Relaxed structures: In0.5625Ga0.4375As0.875P0.125/In0.5625Al0.4375P on In0.5625Al0.4375P(001)

Each layer is strained to the substrate's lattice, and an alloy is one quasirandom cell.

Bulk In0.5625Ga0.4375As0.875P0.125, strained in its (001) plane (14 As, 7 Ga, 9 In and 2 P atoms), relaxed in r2SCAN+rVV10:
32
Lattice="8.0624 0 0 0 8.0624 0 0 0 12.0701" pbc="T T T"
In 4.104 4.072 0.748
In 7.981 4.125 0.702
Ga 4.08 8.02 0.691
In 8.03 7.996 0.661
As 2.111 8.057 2.102
As 1.997 4.031 2.25
As 5.967 7.956 2.23
P 6.056 4.15 2.369
In 2.025 1.956 3.792
In 6.036 2.014 3.755
In 2.029 6.1 3.792
Ga 6.031 6.06 3.757
As 4.144 6.13 5.29
As 7.948 6.142 5.268
As 4.041 1.922 5.415
As 8.051 1.915 5.39
In 8.019 4.066 6.843
Ga 4.075 8.012 6.839
Ga 8.018 8.02 6.827
In 4.064 4.071 6.852
As 2.01 7.947 8.197
As 6.052 8.047 8.314
As 2.016 4.143 8.402
As 6.035 4.033 8.511
In 2.041 1.963 9.79
Ga 6.032 1.96 9.791
Ga 1.985 6.098 9.815
Ga 6.074 6.092 9.819
P 8.057 6.063 11.123
As 7.957 2.026 11.241
As 4.036 6.139 11.212
As 4.147 1.922 11.331

A superlattice of the two layers (11 Al, 21 As, 9 Ga, 28 In and 27 P atoms), relaxed in r2SCAN:
96
Lattice="8.0624 0 0 0 8.0624 0 0 0 35.1553" pbc="T T T"
In 8.026 8.031 0.639
Ga 4.079 8.026 0.689
In 4.101 4.067 0.794
In 7.982 4.074 0.775
As 2.104 8.06 2.096
As 5.97 7.963 2.228
As 2.004 4.019 2.298
P 6.047 4.137 2.411
In 2.034 1.934 3.815
In 6.03 2 3.779
In 2.025 6.111 3.799
Ga 6.036 6.065 3.763
As 4.145 6.137 5.292
As 7.948 6.143 5.275
As 4.043 1.918 5.44
As 8.052 1.909 5.398
In 8.022 4.062 6.846
Ga 4.075 8.007 6.85
Ga 8.016 8.018 6.83
In 4.064 4.078 6.86
As 2.006 7.944 8.194
As 6.055 8.043 8.312
As 2.013 4.141 8.41
As 6.041 4.032 8.518
In 2.038 1.952 9.788
Ga 6.039 1.951 9.79
Ga 1.977 6.105 9.813
Ga 6.082 6.096 9.819
P 8.057 6.087 11.132
As 7.959 1.997 11.247
As 4.035 6.149 11.194
As 4.148 1.905 11.315
In 7.982 4.12 12.732
In 4.099 4.068 12.763
Ga 4.081 8.014 12.76
In 8.031 7.993 12.787
As 2.138 8.05 14.21
As 2.002 4.03 14.257
As 5.938 7.949 14.336
P 6.047 4.145 14.37
In 2.06 1.998 15.843
In 6.012 2.053 15.8
Ga 5.998 6.002 15.81
In 2.065 6.05 15.854
As 7.948 6.079 17.252
As 8.055 1.976 17.376
As 4.15 5.947 17.399
As 4.048 2.109 17.503
Al 4.068 4.061 18.942
In 8.029 4.068 18.88
In 4.077 8.028 18.967
In 8.01 8.017 18.974
P 2.102 4.152 20.262
P 5.964 4.034 20.379
P 2.013 7.959 20.432
P 6.043 0.002 20.567
In 2.027 2.078 21.745
Al 2.028 5.998 21.737
Al 6.035 2.075 21.759
Al 6.033 5.994 21.751
P -0.001 5.932 23.024
P 4.029 5.942 23.045
P 7.953 2.127 23.139
P 4.141 2.121 23.16
Al 4.06 4.068 24.496
Al 8.03 4.067 24.491
In 4.064 8.028 24.497
In 8.022 8.027 24.496
P 2.014 4.04 25.731
P 6.045 4.153 25.847
P 2.02 0.008 25.948
P 6.034 7.962 26.065
In 2.032 2.091 27.357
In 6.032 2.087 27.359
In 2.031 5.988 27.359
Al 6.033 5.994 27.359
P 7.954 6.009 28.725
P 0.002 2.048 28.842
P 4.142 5.921 28.793
P 4.03 2.14 28.91
In 4.06 8.029 30.23
Al 4.061 4.067 30.276
In 8.025 4.067 30.337
In 8.028 8.024 30.25
P 2.14 4.149 31.662
P 2.021 7.958 31.714
P 6.036 0.003 31.809
P 5.911 4.036 31.771
In 2.064 2.035 33.087
Al 6.006 2.021 33.074
Al 2.058 6.041 33.077
Al 6.008 6.048 33.069
P 8.056 6.003 34.285
P 7.946 2.065 34.396
P 4.043 6.121 34.427
P 4.157 1.94 34.54
